Relaxed structures: amorphous Zr39Ti32La29 oxide

A learned potential made each cell by melting and quenching, and DFT then relaxed it at 0 K.

A cell of the glass, with its volume free (La10O65Ti11Zr14), relaxed in r2SCAN+rVV10:
100
Lattice="10.9088 0 0 0 10.9088 0 0 0 10.9088" pbc="T T T"
O 4.118 10.375 0.049
O 0.246 8.087 0.489
O 1.186 10.728 0.533
O 5.512 3.57 0.603
O 8.344 9.663 0.599
Ti 10.088 6.276 0.804
O 7.841 2.709 0.918
O 8.591 7.231 1.14
O 9.727 0.833 1.206
O 0.923 3.289 1.152
Ti 7.25 4.516 1.154
O 2.847 8.233 1.179
Zr 7.638 0.646 1.343
O 6.21 8.353 1.407
O 0.903 6.033 1.716
La 4.573 6.512 1.739
O 3.145 1.161 1.809
O 3.203 4.326 1.864
O 9.108 4.847 1.886
O 5.846 1.086 2.239
Zr 4.464 2.623 2.189
La 4.427 9.975 2.368
La 0.774 1.128 2.577
O 6.383 5.13 2.609
Zr 1.355 8.244 2.681
Zr 7.861 8.347 2.831
Zr 1.257 4.375 2.999
O 10.202 8.406 3.089
O 2.005 10.028 3.239
O 7.942 10.416 3.161
O 3.181 7.462 3.502
O 10.471 3.299 3.64
Ti 9.23 4.844 3.746
O 2.119 2.656 3.868
O 6.079 7.972 3.88
O 8.468 6.604 4.006
O 4.823 2.984 4.129
O 10.794 5.693 4.295
O 2.593 5.093 4.451
O 10.592 0.438 4.582
O 4.689 10.583 4.602
Ti 10.091 7.505 4.8
O 1.109 7.905 4.829
Ti 8.92 10.757 4.839
O 8.268 4.152 5.096
O 8.656 8.87 5.077
La 6.373 5.616 5.247
Ti 2.647 6.747 5.186
O 8.168 1.437 5.255
Ti 3.299 3.443 5.287
Zr 5.442 8.903 5.631
La 2.355 10.662 5.584
La 5.884 1.479 5.8
La 10.172 2.659 5.91
O 4.31 6.998 5.867
O 3.459 1.761 6.234
O 4.481 4.341 6.269
O 6.745 7.61 6.649
O 6.636 10.25 6.575
O 1.715 3.646 6.653
O 9.984 7.476 6.691
O 3.923 9.407 6.879
O 9.341 10.616 6.877
O 1.853 6.333 6.971
O 0.852 1.259 7.113
O 1.079 9.533 7.081
Zr 8.239 8.752 7.384
O 10.149 4.572 7.627
O 6.635 5.142 7.665
Ti 10.822 10.796 7.882
Ti 1.063 4.736 7.993
Zr 0.718 7.798 7.952
Zr 2.856 2.312 8.158
La 4.502 6.188 8.239
O 5.091 1.879 8.28
Zr 8.325 5.177 8.653
O 3.156 4.344 8.762
La 5.024 10.099 8.837
O 8.415 7.17 8.893
O 2.643 0.466 8.955
O 10.313 9.094 8.961
O 7.332 9.456 9.037
O 7.985 3.152 9.132
O 2.373 8.361 9.215
O 1.062 3.286 9.282
O 0.972 6.174 9.415
O 10.273 0.663 9.485
O 5.369 7.799 9.686
Zr 6.212 2.52 9.847
O 9.706 5.172 10.374
Zr 7.218 7.978 10.442
O 6.59 0.734 10.46
O 3.394 2.399 10.451
La 9.97 2.729 10.577
O 6.989 5.582 10.6
Ti 2.004 7.424 10.641
O 3.306 6.035 10.707
Ti 2.766 0.571 10.819
Zr 2.423 4.143 10.782
Zr 10.249 10.002 10.84

A cell of the glass, with its volume free (La10O63Ti11Zr13), relaxed in r2SCAN+rVV10:
97
Lattice="10.8761 0 0 0 10.8761 0 0 0 10.8761" pbc="T T T"
O 1.337 4.227 0.003
La 4.247 0.201 0.202
Zr 3.31 4.755 0.244
O 10.331 7.943 0.323
O 4.598 6.643 0.366
Zr 7.265 2.069 0.563
O 2.199 6.474 0.958
La 0.455 2.011 1.051
La 10.851 5.836 1.208
O 7.755 10.32 1.341
O 4.969 9.243 1.377
O 2.202 9.251 1.388
La 6.37 5.688 1.573
O 10.723 10.596 1.644
O 5.773 1.19 1.818
O 9.041 1.838 1.82
Zr 3.565 7.761 1.805
O 7.483 7.744 2.007
O 4.078 4.44 2.072
Ti 9.09 0.108 2.503
O 8.846 5.358 2.547
O 7.024 3.356 2.571
O 1.796 2.121 2.881
Zr 6.295 9.353 2.871
O 1.268 4.772 3.174
O 5.024 7.429 3.243
Ti 6.28 1.876 3.443
O 10.857 7.139 3.38
O 9.237 9.224 3.49
Zr 2.989 3.547 3.577
Zr 8.748 7.259 3.593
La 0.821 9.544 3.559
O 7.253 0.267 3.825
O 2.558 7.694 3.788
Ti 8.109 4.263 3.924
O 4.65 2.282 4.058
O 4.652 9.924 4.15
O 10.048 0.569 4.156
Ti 1.47 6.243 4.261
O 7.231 5.719 4.445
O 6.984 8.4 4.701
O 7.241 2.848 5.039
O 9.631 4.184 4.976
O 2.962 5.164 5.068
Zr 4.286 8.196 5.15
La 0.186 2.166 5.401
O 1.925 10.753 5.388
O 2.434 2.686 5.492
O 9.023 7.18 5.642
La 8.511 10.034 5.705
La 4.074 0.85 5.863
O 0.711 6.513 5.911
Ti 7.091 6.991 6.186
O 5.258 6.784 6.306
O 10.719 9.33 6.253
O 2.509 8.327 6.427
Zr 9.852 5.485 6.603
Ti 2.797 4.124 6.693
O 6.364 0.859 6.831
O 9.061 1.421 6.768
Ti 7.411 2.326 6.781
O 4.852 9.537 6.792
O 0.77 4.117 6.866
Ti 1.363 9.843 6.882
O 4.391 3.282 6.968
O 7.81 5.767 7.392
O 7.062 8.368 7.457
Ti 1.504 7.116 7.609
O 0.853 0.642 7.72
O 9.42 3.897 7.925
O 2.754 5.929 7.945
Ti 6.186 10.002 8.005
O 6.754 3.327 8.152
O 10.855 6.236 8.336
O 3.679 0.924 8.406
O 8.013 10.425 8.433
O 2.37 3.256 8.502
Zr 9.596 0.885 8.752
O 1.457 8.705 8.76
La 5.126 6.96 8.858
Ti 2.006 1.466 8.976
Zr 4.797 2.821 8.979
Zr 0.394 4.176 8.978
Zr 7.985 4.668 9.307
O 0.227 2.208 9.538
O 4.596 4.765 9.507
O 5.579 9.313 9.548
O 8.563 2.019 9.929
O 10.103 10.269 9.937
O 5.932 1.361 9.977
O 7.233 6.497 10.024
O 9.694 4.691 10.361
O 1.849 0.401 10.504
La 8.18 8.752 10.474
O 3.58 2.612 10.697
Zr 0.804 9.319 10.712
O 6.834 3.914 10.865

A cell of the glass, with its volume free (La10O65Ti11Zr14), relaxed in r2SCAN+rVV10:
100
Lattice="10.9804 0 0 0 10.9804 0 0 0 10.9804" pbc="T T T"
O 6.413 8.187 0.089
O 10.466 8.277 0.119
O 1.976 3.084 0.165
O 5.452 3.638 0.333
O 2.526 8.048 0.255
Zr 9.62 3.969 0.503
Ti 4.284 8.025 0.643
O 9.675 10.869 0.649
O 8.344 2.188 0.795
O 5.998 1.093 0.995
Zr 1.436 1.345 1.172
O 4.502 6.265 1.327
La 8.324 8.71 1.279
Ti 6.627 2.854 1.446
O 7.69 4.445 1.556
La 0.894 6.826 1.583
La 3.581 3.872 1.782
O 3.153 1.519 2.038
O 10.852 2.621 1.982
O 10.06 5.068 2.238
O 7.247 6.911 2.318
O 4.575 8.761 2.304
O 0.723 0.184 2.787
La 9.339 0.813 2.805
O 10.09 7.842 2.803
La 4.982 10.971 2.8
O 1.463 4.624 2.936
O 7.593 10.026 2.977
O 5.687 2.797 3.056
Zr 8.272 5.556 3.368
O 2.452 6.933 3.426
Ti 10.752 3.681 3.554
La 5.13 7.066 3.74
O 8.869 3.487 3.902
O 3.881 4.715 4.065
O 6.566 5.21 4.405
Ti 2.201 5.491 4.415
O 3.386 10.742 4.418
Zr 1.428 0.051 4.667
O 10.575 1.945 4.675
O 7.653 0.847 4.761
O 9.794 5.881 4.77
Zr 10.337 7.985 4.765
Ti 7.664 9.907 4.89
O 8.018 7.876 4.96
O 1.105 9.03 4.996
O 5.766 9.767 4.99
O 9.64 10.049 4.951
Zr 5.424 3.639 5.096
O 2.226 1.897 5.323
O 0.782 4.114 5.289
O 1.03 6.605 5.658
Zr 8.666 2.226 5.796
O 3.782 7.104 5.803
O 4.944 1.787 6.148
Ti 2.286 8.02 6.24
Zr 4.538 10.787 6.215
Ti 0.935 2.354 6.384
O 7.126 3.438 6.41
Ti 10.567 5.203 6.401
O 0.493 0.48 6.599
O 4.486 4.606 6.608
O 2.805 9.806 6.754
O 9.867 3.552 6.925
Ti 7.924 7.648 6.857
O 9.967 8.13 6.859
O 7.834 9.589 6.891
O 8.819 5.904 7.23
O 6.119 7.47 7.236
Zr 9.974 10.229 7.259
O 8.912 1.103 7.43
Zr 4.334 6.331 7.803
O 2.478 7.429 7.941
O 1.771 2.753 7.953
O 0.504 5.337 7.989
O 5.067 10.15 8.097
Zr 7.91 4.284 8.211
La 4.733 3.027 8.381
O 6.144 5.108 8.641
O 0.469 9.272 8.731
O 8.113 7.865 8.908
O 7.207 2.558 9.133
O 3.292 4.899 9.117
La 10.322 7.017 9.082
Zr 6.358 8.834 9.053
La 2.828 9.591 9.151
O 9.512 10.522 9.219
Zr 1.47 4.101 9.433
O 4.058 1.233 9.548
O 4.68 7.576 9.48
Zr 8.648 1.278 9.801
O 7.042 10.711 9.863
O 10.199 2.659 9.962
O 8.639 5.076 10.013
Ti 5.383 0.395 10.4
Ti 10.82 9.958 10.433
O 1.411 10.882 10.747
O 0.281 5.284 10.751
La 6.467 5.823 10.96
O 4.488 9.949 10.952

A cell of the glass, with its volume free (La10O63Ti11Zr13), relaxed in r2SCAN+rVV10:
97
Lattice="10.9061 0 0 0 10.9061 0 0 0 10.9061" pbc="T T T"
O 10.814 2.821 0.061
O 8.687 8.402 0.072
Zr 4.111 1.522 0.221
O 2.057 8.122 0.159
O 8.631 4.45 0.349
La 8.383 1.917 0.387
O 5.356 7.515 0.444
O 7.659 10.641 0.402
Zr 5.69 9.587 0.461
O 2.097 1.336 0.733
O 4.339 3.498 0.877
O 1.878 5.741 1.109
Zr 3.527 7.265 1.248
O 5.257 0.536 1.448
O 9.883 0.256 1.785
La 1.657 3.435 1.834
La 1.468 10.022 1.847
O 10.608 8.567 1.911
O 3.879 9.169 1.853
Zr 8.696 9.355 1.911
Ti 8.687 4.607 2.194
Zr 0.201 6.678 2.16
O 6.69 9.16 2.239
O 6.63 4.147 2.269
O 10.568 4.658 2.309
O 8.795 6.477 2.29
O 8.784 2.622 2.543
O 4.148 5.719 2.665
Ti 4.827 4 2.781
O 2.03 7.59 2.966
O 3.479 2.576 3.127
Ti 10.036 1.163 3.397
La 5.104 9.988 3.76
O 0.109 2.712 3.912
O 1.771 4.804 3.918
O 8.745 8.612 3.884
O 0.566 0.114 3.967
O 8.594 0.584 4.295
O 8.87 4.688 4.31
Zr 2.893 6.426 4.319
O 6.808 6.469 4.343
O 10.678 6.517 4.277
Ti 8.637 6.789 4.278
Ti 10.829 4.452 4.45
La 7.32 2.658 4.499
O 5.623 1.111 4.609
O 5.11 3.798 4.599
O 4.457 7.753 4.696
Zr 3.874 2.043 5.065
O 3.213 0.027 5.162
Ti 6.001 7.468 5.603
O 6.398 9.247 5.894
La 8.886 9.759 5.923
Zr 1.289 0.071 6.01
O 2.05 2.186 6.123
O 8.599 7.087 6.136
O 0.362 9.206 6.14
O 0.255 4.571 6.265
O 2.446 6.563 6.258
O 10.276 0.843 6.573
O 8.226 2.835 6.618
La 0.082 7.01 6.814
O 4.828 2.076 6.985
O 5.561 6.452 7.059
Zr 1.585 3.583 7.467
La 7.621 5.009 7.525
O 3.407 4.452 7.607
Ti 9.155 1.713 7.737
O 7.876 0.213 7.753
La 5.313 10.633 7.783
Zr 3.69 6.61 7.911
O 3.866 8.646 8.003
O 1.778 0.003 8.097
O 0 2.642 8.387
Ti 4.499 3.025 8.462
O 9.7 5.6 8.53
O 9.415 8.414 8.496
O 1.604 7.409 8.657
O 5.789 4.277 8.863
O 8.634 3.163 9.122
O 2.75 2.388 9.185
O 1.104 4.726 9.283
Zr 2.336 9.332 9.302
O 6.447 9.49 9.398
O 9.653 0.71 9.541
O 7.477 6.42 9.485
Zr 8.425 9.948 9.482
O 5.376 1.7 9.56
Ti 10.113 4.1 9.738
Zr 0.918 1.271 9.813
Ti 9.133 7.055 9.758
O 3.526 6.147 9.963
Ti 1.548 6.252 10.185
O 3.909 10.355 10.196
O 0.877 10.29 10.446
O 10.615 6.383 10.848
La 6.047 5.314 10.904

A cell of the glass, with its volume free (La10O63Ti11Zr13), relaxed in r2SCAN+rVV10:
97
Lattice="10.8303 0 0 0 10.8303 0 0 0 10.8303" pbc="T T T"
O 9.227 6.474 0.222
Zr 0.492 6.648 0.198
Ti 9.094 4.619 0.302
O 6.883 1.829 0.385
O 7.205 4.638 0.527
O 1.66 0.361 0.66
La 3.009 9.164 0.829
O 0.664 8.476 0.947
O 4.839 7.594 0.981
Zr 5.941 0.161 1.085
La 7.396 7.729 1.118
Zr 10.676 10.376 1.279
O 3.375 5.373 1.537
O 4.033 0.553 1.758
O 9.837 1.316 1.869
O 1.397 2.694 1.964
O 9.358 4.074 2.051
O 0.607 5.937 2.121
O 8.916 9.584 2.117
O 6.287 9.475 2.483
La 7.108 3.38 2.611
O 6.342 6.06 2.803
Zr 4.393 6.706 2.805
Zr 2.328 1.075 2.904
Zr 2.064 4.518 2.854
O 1.187 10.167 2.928
O 6.96 0.961 2.975
O 3.388 8.494 3.123
Ti 10.412 2.515 3.159
O 3.559 2.99 3.171
O 8.818 7.038 3.166
Ti 7.903 10.272 3.428
Ti 9.881 5.585 3.517
O 0.335 4.105 3.913
O 2.939 5.868 4.141
O 0.689 1.493 4.255
La 1.286 8.264 4.315
O 3.6 0.823 4.539
O 5.867 3.607 4.506
O 8.373 4.902 4.461
O 9.114 2.357 4.555
Zr 7.213 6.709 4.622
Ti 4.383 2.549 4.728
O 5.165 7.274 4.744
O 7.261 8.956 4.741
La 4.86 9.624 4.786
O 0.006 6.392 4.897
O 9.102 10.547 4.982
O 3.355 3.556 5.821
O 2.548 9.515 5.801
Zr 10.256 1.168 5.908
O 5.742 1.53 5.956
O 8.62 7.129 6.21
La 7.547 3.476 6.298
O 6.529 5.609 6.346
La 4.081 5.845 6.316
Zr 8.378 9.208 6.534
O 10.608 8.602 6.603
O 1.368 1.157 6.756
Zr 10.58 6.469 6.895
O 1.934 6.893 6.871
O 0.602 4.455 7.239
O 6.524 8.206 7.192
Ti 2.598 10.656 7.167
O 4.491 10.198 7.3
O 9.491 2.454 7.368
Zr 2.232 3.194 7.485
O 9.664 10.671 7.534
Ti 5.418 1.034 7.606
O 6.922 10.606 7.881
O 9.155 5.292 7.958
Zr 7.441 6.518 8.041
O 3.582 1.576 8.106
O 3.277 4.605 8.35
O 4.106 7.65 8.403
Ti 2.275 7.737 8.446
O 6.551 2.25 8.459
O 8.781 8.384 8.518
Ti 10.432 9.176 8.546
O 1.798 9.577 8.505
Ti 10.355 3.717 8.641
O 6.411 4.849 8.812
O 0.31 7.374 8.877
Zr 5.771 9.12 8.931
O 0.994 2.622 9.075
La 8.439 0.843 9.421
O 6.484 7.331 9.692
O 8.792 3.264 9.816
Ti 6.501 3.409 10.001
O 10.183 10.219 10.098
O 0.003 4.718 10.25
La 4.468 5.815 10.207
O 2.384 7.045 10.235
O 4.563 10.428 10.178
La 2.9 1.929 10.508
O 4.804 3.402 10.573
O 7.037 9.867 10.561

A cell of the glass, with its volume free (La10O65Ti11Zr14), relaxed in r2SCAN+rVV10:
100
Lattice="11.0248 0 0 0 11.0248 0 0 0 11.0248" pbc="T T T"
O 10.097 1.413 0.148
O 10.631 4.419 0.187
Zr 9.406 8.788 0.262
O 8.015 10.342 0.357
O 2.092 0.735 0.628
O 6.02 6.188 0.715
Ti 1.97 7.662 0.717
Ti 8.463 1.117 0.864
Zr 0.584 2.735 1.052
O 5.866 3.29 1.122
O 2.35 3.761 1.292
La 4.012 1.908 1.446
O 10.674 9.894 1.473
O 2.37 9.225 1.612
O 1.253 6.316 1.758
O 5.428 10.731 1.75
O 8.362 2.801 1.901
La 9.948 5.79 2.037
O 8.641 8.287 2.157
Ti 1.398 10.767 2.237
O 3.757 6.999 2.264
Ti 5.524 6.407 2.371
O 0.34 1.289 2.555
O 8.644 0.415 2.662
O 10.768 3.763 2.804
Zr 6.735 3.623 2.949
Zr 2.76 5.171 2.886
O 3.003 0.442 3.123
O 4.874 4.818 3.075
O 7.498 5.582 3.098
La 4.057 9.247 3.229
O 6.017 7.908 3.4
Zr 9.879 9.698 3.373
O 5.332 2.13 3.557
Zr 9.739 2.144 3.622
O 0.873 9.749 3.751
O 2.661 3.372 4.007
O 10.072 7.651 3.992
Zr 7.928 7.511 4.07
La 6.813 0.285 4.196
O 7.818 2.59 4.442
O 2.1 5.893 4.559
Zr 3.651 1.81 4.727
O 8.099 9.422 4.731
O 9.984 0.314 4.768
La 1 7.765 5.397
O 3.085 8.973 5.416
O 1.937 0.963 5.507
O 10.398 2.639 5.496
O 4.569 0.106 5.591
O 10.8 5.659 5.931
O 8.194 6.811 5.926
La 1.355 3.98 5.988
Ti 0.048 0.823 6.228
Ti 2.67 10.449 6.337
O 5.958 4.933 6.413
O 7.023 0.627 6.502
O 4.116 2.528 6.622
O 0.875 10.118 6.755
La 8.286 2.69 6.908
O 5.996 8.013 6.893
O 10.262 8.116 7.133
Ti 9.709 6.286 7.161
Ti 6.773 6.417 7.198
O 9.741 0.573 7.524
O 0.811 2.07 7.501
La 8.08 9.468 7.456
Zr 5.307 0.826 7.559
O 8.517 4.879 7.611
O 2.832 4.839 7.7
Zr 4.711 4.159 7.775
O 2.033 7.96 7.94
O 3.464 10.768 8.006
O 6.171 2.586 8.322
O 8.011 7.098 8.553
La 4.245 8.135 8.605
O 10.789 5.778 8.685
Zr 0.439 8.883 8.673
O 6.135 10.406 8.693
O 5.607 6.127 8.774
O 9.428 2.887 9.03
Zr 10.874 1.44 9.157
O 9.533 9.412 9.367
O 1.104 10.716 9.384
Zr 9.311 4.786 9.67
O 4.457 3.857 9.833
La 1.963 4.888 9.853
Ti 2.906 0.052 10.009
O 1.212 2.648 10.067
O 7.304 4.544 10.125
O 4.466 1.088 10.205
Ti 6.923 6.717 10.193
Ti 6.126 3.183 10.306
O 6.363 8.408 10.387
O 3.836 9.644 10.438
O 3.003 6.903 10.507
O 0.458 8.058 10.675
O 7.009 1.457 10.757
Zr 6.001 10.482 10.819
O 8.796 6.66 10.989
